Relaxed structures from a DFT study of Nb on C's site in SiC (P63mc)

They can include metastable forms and reference structures, such as a clean host or a free molecule. Learned potentials proposed many of the starting structures, and made any amorphous part.

A periodic cell (C47NbSi48, charge +1), relaxed in r2SCAN:
96
Lattice="0 0 10.0772 9.2335 5.3309 0 0 10.6619 0" pbc="T T T"
Si 4.606 2.661 0.007
Si 3.067 5.317 0.007
Si 4.604 7.98 0.007
Si 6.138 10.66 0.007
Si 9.213 10.66 0.007
Nb 0.753 0.435 1.567
C 1.531 2.678 1.898
C 4.61 2.663 1.89
C 3.088 5.287 1.889
C 6.166 5.339 1.878
C 1.572 7.865 1.877
C 4.603 7.985 1.893
C 7.596 8.092 1.877
C 3.085 10.651 1.897
C 6.121 10.694 1.889
C 9.218 10.656 1.893
C 7.706 13.331 1.879
Si 4.636 4.43 2.517
Si 1.534 4.451 2.53
Si 7.801 4.504 2.464
Si 3.11 7.03 2.521
Si 6.133 7.104 2.521
Si 4.621 9.767 2.53
Si 7.642 9.841 2.521
Si 9.218 12.423 2.521
Si 6.153 12.462 2.517
Si 3.092 1.786 2.565
Si 9.092 7.508 2.752
Si 1.814 9.452 2.754
C 3.065 1.77 4.444
C 1.538 4.446 4.423
C 4.616 4.433 4.407
C 7.702 4.447 4.398
C 3.085 7.087 4.415
C 6.153 7.109 4.416
C 4.619 9.772 4.423
C 7.68 9.79 4.415
C 6.146 12.444 4.407
C 9.232 12.437 4.416
C 9.217 7.165 4.543
C 1.58 9.732 4.545
Si 4.619 2.667 5.047
Si 3.085 5.317 5.045
Si 6.156 5.32 5.015
Si 9.223 5.325 5.025
Si 4.615 7.99 5.044
Si 6.147 10.676 5.045
Si 9.226 10.664 5.044
Si 7.684 13.334 5.015
Si 1.55 2.691 5.091
Si 1.55 7.937 5.087
Si 7.648 8.036 5.087
Si 3.106 10.659 5.091
C 4.607 2.66 6.932
C 3.069 5.316 6.931
C 6.127 5.319 6.898
C 9.213 5.32 6.927
C 1.544 7.957 6.941
C 4.604 7.99 6.93
C 7.662 8.021 6.941
C 6.138 10.662 6.931
C 9.221 10.654 6.93
C 7.67 13.309 6.898
C 1.534 2.668 6.96
C 3.077 10.657 6.96
Si 1.534 0.885 7.542
Si 6.147 3.549 7.549
Si 7.633 6.238 7.487
Si 9.219 14.153 7.487
Si 3.08 3.549 7.572
Si 1.532 6.189 7.573
Si 4.601 6.21 7.556
Si 3.07 8.869 7.564
Si 6.125 8.894 7.573
Si 9.216 8.886 7.564
Si 7.679 11.541 7.556
Si 4.613 11.555 7.572
C 1.533 0.886 9.43
C 6.146 3.548 9.449
C 7.592 6.257 9.361
C 9.214 14.109 9.36
C 3.073 3.545 9.461
C 1.528 6.194 9.461
C 4.592 6.21 9.451
C 3.065 8.867 9.456
C 6.127 8.889 9.461
C 9.211 8.883 9.456
C 7.674 11.534 9.451
C 4.606 11.551 9.461
Si 9.087 5.247 9.613
Si 1.52 2.692 10.054
Si 6.121 5.325 10.076
Si 1.534 7.97 10.067
Si 7.668 8.007 10.067
Si 3.09 10.634 10.054
Si 7.671 13.301 10.076

A periodic cell (C47NbSi48, charge -1), relaxed in r2SCAN:
96
Lattice="0 0 10.0772 9.2335 5.3309 0 0 10.6619 0" pbc="T T T"
Si 4.609 2.68 0.007
Si 3.071 5.346 0.01
Si 6.139 5.359 0.003
Si 6.144 10.691 0.008
Si 9.22 10.68 0.007
Si 7.688 13.369 0.015
C 1.563 7.84 1.848
C 4.682 7.979 1.838
Nb 0.403 9.782 1.817
C 3.076 10.725 1.811
C 1.535 2.686 1.869
C 4.62 2.668 1.895
C 3.05 5.326 1.891
C 6.035 5.354 1.889
C 7.695 7.981 1.87
C 9.209 10.645 1.889
C 6.157 10.671 1.89
C 7.717 13.358 1.903
Si 0 1.658 2.455
Si 3.052 1.785 2.493
Si 1.515 4.442 2.506
Si 4.552 4.441 2.519
Si 0 7.074 2.544
Si 3.143 7.108 2.545
Si 6.161 7.111 2.498
Si 4.604 9.739 2.526
Si 7.684 9.753 2.507
Si 6.159 12.449 2.53
Si 7.471 4.491 2.641
Si 2.375 9.308 2.871
C 3.057 1.784 4.399
C 4.579 4.442 4.415
C 1.513 4.454 4.402
C 3.072 7.086 4.45
C 6.141 7.112 4.404
C 9.213 7.114 4.403
C 4.635 9.799 4.435
C 7.683 9.779 4.403
C 6.143 12.446 4.425
C 9.207 12.442 4.437
C 7.594 4.442 4.508
C 1.509 9.753 4.457
Si 1.509 2.678 5.005
Si 4.598 2.671 5.034
Si 9.184 5.34 5
Si 4.612 8.009 5.04
Si 7.687 8.005 5.012
Si 9.213 10.661 5.039
Si 3.051 5.319 5.052
Si 6.091 5.346 5.071
Si 1.514 7.969 5.091
Si 3.088 10.689 5.062
Si 6.164 10.678 5.05
Si 7.665 13.336 5.073
C 1.529 2.704 6.886
C 4.608 2.683 6.924
C 3.06 5.339 6.933
C 6.112 5.354 6.937
C 9.216 5.357 6.906
C 4.611 8.016 6.926
C 7.68 8.028 6.896
C 3.079 10.681 6.922
C 6.159 10.69 6.934
C 9.217 10.679 6.926
C 1.527 8.003 6.961
C 7.691 13.349 6.962
Si 1.538 0.937 7.491
Si 7.655 6.26 7.508
Si 9.222 8.902 7.544
Si 3.069 3.57 7.556
Si 6.143 3.578 7.57
Si 1.526 6.217 7.567
Si 4.59 6.241 7.568
Si 3.076 8.902 7.556
Si 6.151 8.913 7.55
Si 4.62 11.574 7.562
Si 7.691 11.573 7.582
Si 9.232 14.256 7.581
C 1.567 0.979 9.333
C 3.083 3.582 9.448
C 1.531 6.213 9.442
C 4.596 6.241 9.449
C 7.621 6.296 9.369
C 3.083 8.904 9.439
C 6.151 8.929 9.437
C 9.224 8.908 9.441
C 4.613 11.576 9.443
C 6.15 3.584 9.463
C 0.007 8.924 9.49
C 7.692 11.583 9.469
Si 9.208 5.523 9.895
Si 3.038 10.694 10.044
Si 1.544 2.701 10.063
Si 1.566 7.986 10.058
Si 4.631 8.015 10.063
Si 7.673 8.032 10.067

A periodic cell (C47NbSi48, charge -1, atomic moments summing to 0.9 μB), relaxed in r2SCAN:
96
Lattice="0 0 10.0772 9.2335 5.3309 0 0 10.6619 0" pbc="T T T"
Si 4.611 2.683 0.011
Si 0 5.347 0.007
Si 3.072 5.348 0.015
Si 6.164 5.352 0.011
Si 4.624 8.016 0.011
Si 3.065 10.681 0.015
Si 6.163 10.678 0.013
Nb 0.011 9.66 1.547
C 1.534 2.624 1.87
C 4.612 2.67 1.895
C 3.022 5.319 1.893
C 5.991 5.361 1.896
C 1.585 7.964 1.915
C 4.622 8.005 1.895
C 7.698 7.95 1.868
C 6.212 10.643 1.89
C 3.245 10.695 1.9
C 9.232 10.657 1.888
C 7.643 13.303 1.917
Si 0.002 1.503 2.399
Si 1.509 4.403 2.504
Si 4.531 4.439 2.525
Si 3.082 7.093 2.53
Si 6.144 7.112 2.513
Si 7.723 9.73 2.505
Si 4.705 9.772 2.525
Si 3.087 12.443 2.517
Si 6.144 12.424 2.529
Si 9.23 12.424 2.571
Si 7.324 4.404 2.726
Si 1.914 9.736 2.734
C 0 1.738 4.368
C 1.525 4.434 4.399
C 4.587 4.43 4.421
C -0.001 7.114 4.45
C 3.089 7.085 4.426
C 6.154 7.095 4.414
C 4.647 9.76 4.421
C 7.707 9.764 4.399
C 3.079 12.427 4.416
C 6.142 12.416 4.425
C 7.609 4.414 4.547
C 1.626 9.744 4.553
Si 1.517 2.65 4.995
Si 0 5.323 5.041
Si 3.059 5.317 5.045
Si 4.625 7.987 5.044
Si 7.717 7.98 4.994
Si 0.001 10.641 4.991
Si 6.175 10.648 5.045
Si 4.61 13.318 5.045
Si 6.097 5.332 5.087
Si 1.567 7.973 5.085
Si 3.139 10.663 5.09
Si 7.667 13.304 5.083
C 0 0.017 6.894
C 1.539 2.693 6.879
C 4.617 2.675 6.933
C 0 5.339 6.929
C 3.066 5.34 6.934
C 6.112 5.347 6.941
C 4.616 8.005 6.932
C 7.694 8.024 6.879
C 3.121 10.676 6.944
C 6.167 10.672 6.934
C 1.545 7.995 6.954
C 7.688 13.327 6.953
Si 1.575 0.927 7.479
Si 0.001 3.559 7.541
Si 7.66 6.257 7.477
Si 0.001 8.9 7.544
Si 3.075 3.565 7.554
Si 6.149 3.57 7.567
Si 1.533 6.224 7.576
Si 4.596 6.238 7.582
Si 3.086 8.901 7.567
Si 6.161 8.896 7.553
Si 4.638 11.568 7.585
Si 7.702 11.557 7.576
C 1.621 0.981 9.327
C 7.614 6.309 9.325
C 0 3.571 9.443
C 3.085 3.584 9.448
C 0.002 8.901 9.395
C 6.152 8.915 9.446
C 6.142 3.581 9.455
C 1.535 6.234 9.463
C 4.605 6.242 9.469
C 3.094 8.91 9.457
C 4.629 11.571 9.471
C 7.701 11.568 9.463
Si 0 0.205 9.721
Si 1.553 2.693 10.069
Si 1.569 8.021 10.066
Si 7.68 8.021 10.068
Si 7.664 13.355 10.067

A periodic cell (C47NbSi48, atomic moments summing to 0.5 μB), relaxed in r2SCAN:
96
Lattice="0 0 10.0772 9.2335 5.3309 0 0 10.6619 0" pbc="T T T"
Si 4.604 2.666 0.009
Si 3.061 5.32 0.011
Si 1.528 7.987 -0.001
Si 4.604 7.983 0.01
Si 7.667 7.999 0
Si 6.141 10.666 0.014
Si 9.211 10.66 0.012
Si 7.676 13.312 0
Nb 0.829 11.039 1.505
C 1.534 2.664 1.896
C 4.614 2.663 1.89
C 3.089 5.288 1.89
C 6.175 5.344 1.872
C 1.577 7.886 1.89
C 4.607 7.985 1.894
C 7.602 8.095 1.89
C 3.119 10.637 1.914
C 6.14 10.698 1.893
C 9.226 10.657 1.896
C 7.719 13.341 1.877
Si 7.861 4.543 2.431
Si 1.535 4.431 2.525
Si 4.644 4.433 2.51
Si 3.109 7.038 2.522
Si 6.138 7.107 2.515
Si 4.635 9.769 2.532
Si 7.657 9.833 2.524
Si 9.228 12.429 2.522
Si 6.164 12.471 2.514
Si 3.088 12.437 2.567
Si 9.089 7.382 2.71
Si 1.806 9.476 2.809
C 1.542 4.448 4.419
C 4.619 4.432 4.4
C 7.713 4.454 4.383
C 0.008 7.11 4.42
C 3.092 7.086 4.419
C 6.157 7.111 4.412
C 4.636 9.772 4.427
C 7.687 9.798 4.416
C 3.068 12.429 4.446
C 6.153 12.449 4.406
C 9.211 7.175 4.534
C 1.605 9.713 4.598
Si 4.62 2.667 5.043
Si -0.001 5.335 5.043
Si 3.088 5.315 5.041
Si 6.164 5.318 4.999
Si 4.623 7.991 5.044
Si 0.005 10.663 5.007
Si 6.157 10.68 5.046
Si 7.693 13.346 5.007
Si 1.542 2.689 5.078
Si 1.562 7.933 5.106
Si 7.658 8.041 5.076
Si 3.12 10.655 5.101
C 1.532 2.671 6.949
C 4.608 2.663 6.93
C 3.067 5.316 6.931
C 6.121 5.318 6.88
C 9.209 5.326 6.912
C 4.605 7.992 6.932
C 7.659 8.032 6.929
C 6.141 10.669 6.934
C 9.223 10.657 6.932
C 7.673 13.316 6.895
C 1.544 7.952 6.957
C 3.085 10.66 6.965
Si 1.531 0.888 7.535
Si 6.149 3.554 7.545
Si 7.624 6.245 7.463
Si 9.22 14.17 7.491
Si 3.076 3.548 7.571
Si 1.53 6.19 7.583
Si 4.6 6.211 7.553
Si 3.071 8.872 7.568
Si 6.128 8.898 7.576
Si 9.214 8.885 7.563
Si 7.682 11.548 7.557
Si 4.615 11.559 7.576
C 7.544 6.277 9.312
C 1.528 0.889 9.396
C 6.143 3.554 9.446
C 4.581 6.213 9.448
C 9.209 14.135 9.362
C 3.067 3.547 9.46
C 1.522 6.202 9.47
C 3.066 8.868 9.458
C 6.127 8.897 9.465
C 9.206 8.885 9.456
C 7.676 11.541 9.451
C 4.608 11.557 9.465
Si 9.028 5.288 9.628
Si 1.51 2.68 10.058
Si 6.114 5.334 10.07
Si 3.091 10.636 10.054

A periodic cell (C47NbSi48, charge +2, atomic moments summing to 0.7 μB), relaxed in r2SCAN:
96
Lattice="0 0 10.0772 9.2335 5.3309 0 0 10.6619 0" pbc="T T T"
Si 4.61 2.662 0.005
Si 3.068 5.321 0.007
Si 6.113 5.323 0
Si 4.606 7.978 0.007
Si 6.142 10.659 0.007
Si 9.212 10.662 0.006
Si 7.666 13.295 0
Nb 0.848 11.148 1.493
C 1.522 2.661 1.9
C 4.617 2.667 1.887
C 3.09 5.287 1.888
C 6.172 5.348 1.877
C 1.565 7.869 1.881
C 4.594 7.987 1.893
C 7.596 8.085 1.881
C 9.214 10.648 1.892
C 3.066 10.651 1.9
C 6.122 10.696 1.889
C 7.716 13.333 1.877
Si 4.642 4.431 2.523
Si 1.532 4.453 2.537
Si 7.803 4.505 2.461
Si 3.106 7.031 2.527
Si 6.124 7.109 2.525
Si 4.622 9.763 2.537
Si 7.641 9.837 2.527
Si 9.218 12.412 2.525
Si 6.157 12.468 2.523
Si 3.114 1.799 2.577
Si 9.059 7.448 2.753
Si 1.744 9.454 2.753
C 3.068 1.772 4.447
C 1.537 4.442 4.424
C 4.618 4.434 4.409
C 7.711 4.453 4.397
C 0 7.102 4.417
C 3.08 7.09 4.417
C 6.15 7.112 4.417
C 4.615 9.773 4.424
C 7.679 9.786 4.417
C 6.149 12.445 4.409
C 9.214 7.156 4.544
C 1.57 9.733 4.544
Si 4.624 2.67 5.05
Si 3.086 5.318 5.045
Si 6.156 5.325 5.013
Si 9.221 5.324 5.043
Si 4.61 7.99 5.047
Si 6.148 10.676 5.045
Si 9.224 10.66 5.047
Si 7.689 13.331 5.014
Si 1.55 2.69 5.087
Si 1.546 7.933 5.09
Si 7.643 8.035 5.09
Si 3.104 10.66 5.087
C 4.61 2.662 6.933
C 3.068 5.316 6.93
C 6.132 5.32 6.9
C 1.543 7.957 6.944
C 4.603 7.99 6.931
C 7.662 8.02 6.944
C 6.137 10.661 6.93
C 9.221 10.654 6.931
C 7.673 13.312 6.9
C 1.534 2.669 6.959
C 9.214 5.32 6.956
C 3.079 10.656 6.959
Si 1.543 0.891 7.529
Si 6.149 3.55 7.549
Si 7.627 6.244 7.492
Si 9.221 14.145 7.492
Si 3.084 3.552 7.566
Si 1.532 6.187 7.573
Si 4.6 6.21 7.553
Si 3.071 8.866 7.561
Si 6.124 8.895 7.573
Si 9.214 8.888 7.561
Si 7.678 11.54 7.553
Si 4.618 11.556 7.565
C 1.531 0.884 9.432
C 6.148 3.55 9.45
C 4.592 6.211 9.45
C 7.592 6.257 9.379
C 7.674 11.533 9.45
C 9.214 14.108 9.378
C 3.078 3.549 9.457
C 1.528 6.193 9.463
C 3.065 8.863 9.455
C 6.127 8.889 9.463
C 9.208 8.886 9.455
C 4.612 11.553 9.457
Si 9.064 5.233 9.583
Si 1.523 2.72 10.037
Si 3.117 10.621 10.037
Si 1.539 7.963 10.069
Si 7.665 8.014 10.069

A periodic cell (C47NbSi48, charge +3), relaxed in r2SCAN:
96
Lattice="0 0 10.0772 9.2335 5.3309 0 0 10.6619 0" pbc="T T T"
Si 3.076 5.336 0.003
Si 4.616 7.977 0.002
Si 6.159 10.657 0.004
Si 9.216 10.67 0.002
Nb 1.101 0.635 1.424
C 1.537 2.673 1.897
C 4.645 2.682 1.882
C 3.095 5.293 1.887
C 6.194 5.354 1.869
C 1.565 7.872 1.884
C 4.596 7.986 1.889
C 7.601 8.081 1.884
C 9.215 10.647 1.889
C 3.083 10.656 1.898
C 6.131 10.697 1.888
C 7.733 13.348 1.87
Si 4.655 4.446 2.524
Si 1.531 4.475 2.548
Si 7.798 4.501 2.464
Si 3.109 7.039 2.533
Si 6.122 7.115 2.527
Si 4.641 9.75 2.548
Si 7.65 9.835 2.532
Si 9.223 12.406 2.528
Si 6.177 12.47 2.524
Si 3.174 1.833 2.602
Si 9.009 7.362 2.756
Si 1.647 9.449 2.757
C 1.542 4.445 4.426
C 4.628 4.439 4.406
C 7.725 4.46 4.38
C 0.005 7.102 4.415
C 3.086 7.092 4.419
C 6.154 7.115 4.415
C 4.62 9.774 4.426
C 7.685 9.788 4.419
C 6.158 12.45 4.406
C 3.082 1.779 4.451
C 9.213 7.155 4.539
C 1.569 9.731 4.54
Si 3.093 5.322 5.045
Si 6.163 5.332 5.014
Si 4.615 7.99 5.049
Si 6.156 10.679 5.045
Si 9.228 10.663 5.049
Si 7.699 13.332 5.014
Si 1.553 2.693 5.082
Si 4.64 2.678 5.055
Si 9.227 5.327 5.054
Si 1.551 7.93 5.094
Si 7.644 8.039 5.094
Si 3.109 10.659 5.082
C 4.619 2.666 6.931
C 3.075 5.321 6.926
C 6.141 5.322 6.897
C 9.216 5.32 6.941
C 1.546 7.962 6.947
C 4.611 7.992 6.929
C 7.668 8.019 6.946
C 6.146 10.664 6.926
C 9.227 10.658 6.929
C 7.68 13.318 6.897
C 1.538 2.668 6.958
C 3.08 10.659 6.959
Si 1.531 0.883 7.516
Si 6.158 3.554 7.544
Si 4.608 6.213 7.547
Si 7.643 6.237 7.494
Si 7.685 11.544 7.547
Si 9.224 14.161 7.494
Si 3.092 3.558 7.551
Si 1.537 6.191 7.569
Si 3.078 8.864 7.552
Si 6.131 8.897 7.569
Si 9.216 8.894 7.552
Si 4.628 11.559 7.551
C 1.539 0.889 9.439
C 3.096 3.564 9.446
C 6.154 3.552 9.445
C 4.596 6.215 9.446
C 7.591 6.253 9.376
C 3.075 8.86 9.448
C 9.211 8.895 9.448
C 7.681 11.533 9.446
C 4.635 11.56 9.446
C 9.211 14.109 9.376
C 1.533 6.199 9.461
C 6.135 8.889 9.462
Si 8.986 5.187 9.742
Si 1.54 2.772 9.998
Si 3.171 10.609 9.998
Si 4.623 2.669 10.073
Si 6.107 5.326 10.066
Si 1.54 7.966 10.066
Si 7.669 8.013 10.066
Si 7.666 13.287 10.067

A periodic cell (C47NbSi48, charge +3, atomic moments summing to 1.3 μB), relaxed in r2SCAN:
96
Lattice="0 0 10.0772 9.2335 5.3309 0 0 10.6619 0" pbc="T T T"
Si 1.542 2.69 0.016
Si 4.603 2.658 0.012
Si 0.013 5.336 0.024
Si 3.078 5.336 0.02
Si 1.572 7.991 0.015
Si 4.628 8.005 0.024
Si 7.706 8.027 0.015
Si 3.101 10.652 0.015
Si 6.16 10.659 0.02
Nb 8.691 5.018 1.121
C 1.559 2.671 1.9
C 4.629 2.672 1.896
C 0.015 5.339 1.905
C 3.091 5.343 1.899
C 6.21 5.343 1.905
C 1.542 7.998 1.903
C 4.631 8.006 1.904
C 7.698 7.999 1.902
C 3.092 10.677 1.9
C 6.171 10.666 1.899
C 7.731 13.368 1.905
Si 3.091 1.785 2.533
Si 4.602 4.436 2.531
Si 1.549 4.454 2.537
Si 3.1 7.115 2.539
Si 4.632 9.777 2.537
Si 7.713 9.789 2.539
Si 6.142 12.429 2.531
Si 0.028 1.81 2.583
Si 0.024 7.102 2.551
Si 6.162 7.132 2.551
Si 1.582 9.781 2.584
Si 7.456 4.304 2.884
C 3.086 1.782 4.422
C 4.616 4.446 4.423
C 1.542 4.452 4.421
C 3.085 7.113 4.424
C 6.159 7.105 4.44
C 4.627 9.772 4.421
C 7.702 9.777 4.424
C 6.158 12.436 4.423
C 9.232 12.443 4.441
C 0.006 1.776 4.471
C 1.541 9.779 4.471
C 7.657 4.421 4.646
Si 1.561 2.688 5.034
Si 3.075 5.34 5.048
Si 1.552 7.984 5.044
Si 7.69 8.013 5.044
Si 3.109 10.67 5.034
Si 6.162 10.654 5.048
Si 0.016 0.009 5.075
Si 4.619 2.667 5.051
Si 0.006 5.326 5.055
Si 6.096 5.354 5.109
Si 4.616 8.004 5.055
Si 7.685 13.264 5.109
C 1.561 2.712 6.913
C 4.623 2.669 6.938
C 0.006 5.329 6.944
C 3.084 5.34 6.938
C 1.563 7.979 6.929
C 4.619 8.002 6.944
C 7.692 8.026 6.929
C 3.13 10.657 6.913
C 6.167 10.662 6.938
C 6.112 5.334 6.966
C 7.675 13.287 6.966
C 0.017 0.01 7.051
Si 1.717 0.991 7.481
Si 7.574 6.294 7.503
Si 0.005 8.743 7.503
Si 6.144 3.546 7.575
Si 0.011 3.564 7.571
Si 3.102 3.581 7.573
Si 1.548 6.201 7.575
Si 4.589 6.24 7.591
Si 3.092 8.888 7.571
Si 6.145 8.902 7.575
Si 7.699 11.515 7.591
Si 4.653 11.557 7.573
Si 0.088 0.051 8.957
C 1.608 0.928 9.405
C 7.691 6.231 9.416
C 0.008 8.877 9.416
C 6.141 3.545 9.458
C 0.009 3.558 9.464
C 3.082 3.564 9.466
C 1.545 6.227 9.468
C 4.615 6.231 9.48
C 3.086 8.89 9.464
C 6.165 8.886 9.467
C 4.627 11.549 9.466
C 7.704 11.542 9.48
Si 6.119 5.307 10.063
Si 7.656 13.307 10.063

A periodic cell (C47NbSi48, charge +1), relaxed in r2SCAN:
96
Lattice="0 0 10.0772 9.2335 5.3309 0 0 10.6619 0" pbc="T T T"
Si 0.02 5.34 0.005
Si 6.185 5.346 0.002
Si 1.558 7.995 0.021
Si 3.097 10.672 0.005
Si 6.166 10.676 0.021
C 1.724 2.77 1.748
C 0.027 5.338 1.892
C 3.123 5.355 1.883
C 6.206 5.358 1.924
C 1.559 7.999 1.906
C 4.586 8.037 1.869
C 7.713 8.049 1.884
C 0.056 10.649 1.885
C 3.099 10.678 1.891
C 6.169 10.675 1.906
C 7.717 13.277 1.869
C 4.663 13.351 1.884
Si 0.228 1.907 2.089
Si 1.58 4.486 2.503
Si 4.64 4.454 2.54
Si 0.032 7.101 2.533
Si 3.084 7.115 2.532
Si 6.071 7.183 2.482
Si 4.627 9.802 2.533
Si 3.137 12.45 2.503
Si 6.166 12.437 2.532
Si 7.718 14.991 2.484
Si 1.583 9.769 2.551
Si 7.715 9.811 2.55
Nb 8.136 6.473 3.706
C 3.046 1.768 4.388
C 1.518 4.416 4.388
C 4.612 4.438 4.423
C 0.013 7.108 4.424
C 3.088 7.085 4.421
C 6.1 7.129 4.418
C 1.592 9.715 4.449
C 4.624 9.783 4.424
C 7.672 9.845 4.449
C 6.144 12.455 4.421
C 7.687 15.042 4.418
Si 1.4 2.584 4.931
Si 4.594 2.666 5.035
Si 0.01 5.34 5.046
Si 3.069 5.308 5.035
Si 3.093 10.663 5.046
Si 6.133 5.316 5.093
Si 1.563 7.958 5.061
Si 4.601 8.011 5.062
Si 6.137 10.698 5.061
Si 7.702 13.303 5.063
Si 7.614 8.151 5.233
Si 0.095 10.512 5.232
C 1.499 2.64 6.878
C 0.013 5.334 6.931
C 3.082 5.331 6.914
C 6.17 5.337 6.949
C 1.548 7.982 6.944
C 4.612 8.005 6.947
C 3.089 10.667 6.931
C 6.15 10.673 6.945
C 4.622 13.327 6.914
C 7.702 13.315 6.948
C 7.665 8.04 7.05
C 0.025 10.61 7.05
Si 3.08 3.552 7.499
Si 0.012 3.569 7.569
Si 1.553 6.213 7.567
Si 4.621 6.224 7.564
Si 7.708 6.224 7.567
Si 0.015 8.837 7.611
Si 3.074 8.892 7.568
Si 6.124 8.917 7.611
Si 1.561 11.548 7.569
Si 7.701 11.539 7.569
Si 4.62 11.561 7.567
Si 6.164 14.213 7.564
C 3.132 3.583 9.386
C 1.57 0.905 9.453
C 0.032 3.569 9.453
C 1.562 6.224 9.463
C 4.642 6.235 9.462
C 7.719 6.231 9.468
C 0.017 8.865 9.488
C 3.078 8.9 9.457
C 6.149 8.905 9.488
C 7.71 11.54 9.457
C 4.634 11.564 9.463
C 6.184 14.226 9.462
Si 1.619 2.709 9.973
Si 4.643 2.681 10.066
Si 3.106 5.342 10.066
Si 4.609 8.016 10.069
Si 7.706 8.019 10.054
Si 0.027 10.657 10.055
Si 7.71 13.308 10.07

A periodic cell (C47NbSi48, charge +1, atomic moments summing to 1.2 μB), relaxed in r2SCAN:
96
Lattice="0 0 10.0772 9.2335 5.3309 0 0 10.6619 0" pbc="T T T"
Si 0.015 5.339 0.004
Si 1.56 7.99 0.019
Si 4.615 8.01 0.005
Si 3.095 10.668 0.003
Si 6.163 10.68 0.019
Si 7.707 13.316 0.005
C 1.74 2.779 1.735
C 0.019 5.341 1.89
C 6.155 5.328 1.874
C 3.11 5.357 1.877
C 1.564 7.998 1.902
C 4.619 8.022 1.889
C 7.729 8.022 1.891
C 0.041 10.675 1.891
C 3.098 10.67 1.889
C 6.171 10.679 1.902
C 4.657 13.339 1.877
C 7.72 13.313 1.889
Si 0.251 1.92 2.097
Si 4.623 4.444 2.514
Si 1.575 4.488 2.503
Si 0.028 7.111 2.53
Si 3.096 7.113 2.53
Si 6.122 7.118 2.479
Si 1.58 9.766 2.541
Si 4.635 9.793 2.53
Si 7.71 9.81 2.541
Si 3.137 12.444 2.503
Si 6.171 12.449 2.53
Si 7.688 15.067 2.479
Nb 8.261 6.546 3.873
C 3.038 1.766 4.386
C 1.512 4.411 4.386
C 4.609 4.436 4.405
C 0.017 7.114 4.421
C 3.104 7.072 4.42
C 6.138 7.117 4.434
C 1.634 9.673 4.433
C 4.633 9.782 4.422
C 7.658 9.903 4.433
C 6.14 12.476 4.419
C 7.696 15.082 4.434
Si 1.357 2.559 4.93
Si 4.583 2.667 5.028
Si 0.015 5.348 5.041
Si 3.064 5.298 5.028
Si 3.103 10.663 5.041
Si 6.114 5.305 5.087
Si 1.581 7.934 5.059
Si 4.612 8.008 5.06
Si 6.125 10.726 5.059
Si 7.704 13.314 5.06
Si 7.554 8.266 5.252
Si 0.165 10.402 5.25
C 1.499 2.64 6.883
C 0.007 5.333 6.929
C 3.078 5.327 6.907
C 6.159 5.331 6.946
C 1.548 7.978 6.944
C 4.613 8.002 6.944
C 3.085 10.663 6.929
C 6.147 10.675 6.944
C 4.616 13.325 6.907
C 7.7 13.318 6.943
C 7.658 8.042 7.056
C 0.023 10.604 7.056
Si 3.074 3.549 7.495
Si 0.013 3.566 7.57
Si 1.55 6.207 7.565
Si 4.611 6.222 7.56
Si 7.701 6.221 7.567
Si 0.012 8.831 7.619
Si 3.076 8.886 7.569
Si 6.116 8.918 7.619
Si 7.697 11.543 7.569
Si 1.558 11.551 7.57
Si 4.614 11.562 7.565
Si 6.158 14.205 7.56
C 3.133 3.583 9.378
C 0.028 3.566 9.454
C 1.556 6.22 9.458
C 4.632 6.237 9.451
C 7.707 6.224 9.465
C 0.018 8.863 9.494
C 3.083 8.893 9.46
C 6.147 8.907 9.494
C 7.707 11.546 9.46
C 1.565 11.564 9.454
C 4.628 11.561 9.458
C 6.181 14.216 9.451
Si 1.622 2.711 9.968
Si 3.1 5.341 10.061
Si 6.161 5.331 10.062
Si 7.702 8.011 10.055
Si 0.019 10.657 10.056
Si 4.638 13.338 10.061

A periodic cell (C47NbSi48, charge -1), relaxed in r2SCAN:
96
Lattice="0 0 10.0772 9.2335 5.3309 0 0 10.6619 0" pbc="T T T"
Si 0.013 5.333 0.009
Si 1.557 7.985 0.026
Si 4.614 8.011 0.015
Si 3.088 10.668 0.009
Si 6.157 10.68 0.026
Si 7.708 13.314 0.015
C 1.738 2.778 1.718
C 0.016 5.336 1.893
C 6.152 5.326 1.871
C 3.107 5.353 1.877
C 1.569 7.988 1.907
C 4.626 8.019 1.895
C 7.707 8.041 1.862
C 0.047 10.646 1.861
C 3.093 10.669 1.893
C 6.165 10.688 1.907
C 4.652 13.337 1.878
C 7.721 13.32 1.894
Si 0.223 1.903 2.05
Si 4.626 4.445 2.514
Si 1.571 4.47 2.509
Si 0.026 7.107 2.534
Si 3.103 7.109 2.535
Si 6.15 7.111 2.501
Si 1.566 9.764 2.547
Si 4.631 9.793 2.534
Si 7.703 9.798 2.547
Si 3.119 12.45 2.509
Si 6.171 12.456 2.535
Si 7.697 15.094 2.5
Nb 8.386 6.618 3.894
C 3.037 1.772 4.391
C 1.517 4.408 4.391
C 4.62 4.442 4.405
C 0.017 7.109 4.423
C 3.109 7.072 4.422
C 6.137 7.12 4.423
C 1.627 9.665 4.44
C 4.628 9.786 4.424
C 7.647 9.901 4.44
C 6.141 12.479 4.422
C 7.7 15.079 4.424
Si 1.293 2.523 4.915
Si 4.581 2.672 5.021
Si 0.012 5.338 5.034
Si 3.068 5.295 5.021
Si 3.092 10.666 5.034
Si 6.157 5.329 5.066
Si 1.581 7.935 5.055
Si 4.631 8.001 5.051
Si 6.126 10.726 5.055
Si 7.708 13.333 5.051
Si 7.567 8.232 5.262
Si 0.141 10.431 5.26
C 1.5 2.641 6.893
C 4.617 2.667 6.905
C 0.006 5.332 6.928
C 3.081 5.327 6.905
C 6.167 5.335 6.937
C 1.55 7.969 6.944
C 4.61 8.003 6.942
C 3.083 10.663 6.928
C 6.14 10.681 6.945
C 7.699 13.314 6.942
C 7.641 8.063 7.084
C 0.033 10.58 7.082
Si 3.071 3.547 7.492
Si 7.716 6.229 7.546
Si 0.008 3.562 7.571
Si 1.551 6.203 7.562
Si 4.619 6.223 7.553
Si 0.015 8.821 7.623
Si 3.073 8.886 7.567
Si 6.11 8.926 7.624
Si 1.552 11.55 7.571
Si 7.695 11.542 7.567
Si 4.61 11.565 7.563
Si 6.162 14.212 7.553
C 3.139 3.587 9.372
C 4.634 6.239 9.449
C 6.183 14.216 9.449
C 0.026 3.569 9.452
C 1.557 6.215 9.459
C 7.707 6.224 9.456
C 0.018 8.844 9.493
C 3.078 8.893 9.462
C 6.131 8.917 9.494
C 7.703 11.543 9.462
C 1.567 11.561 9.452
C 4.624 11.565 9.459
Si 1.621 2.71 9.969
Si 4.637 2.681 10.064
Si 3.104 5.338 10.064
Si 6.167 5.335 10.068
Si 7.692 8.013 10.057
Si 0.016 10.648 10.057
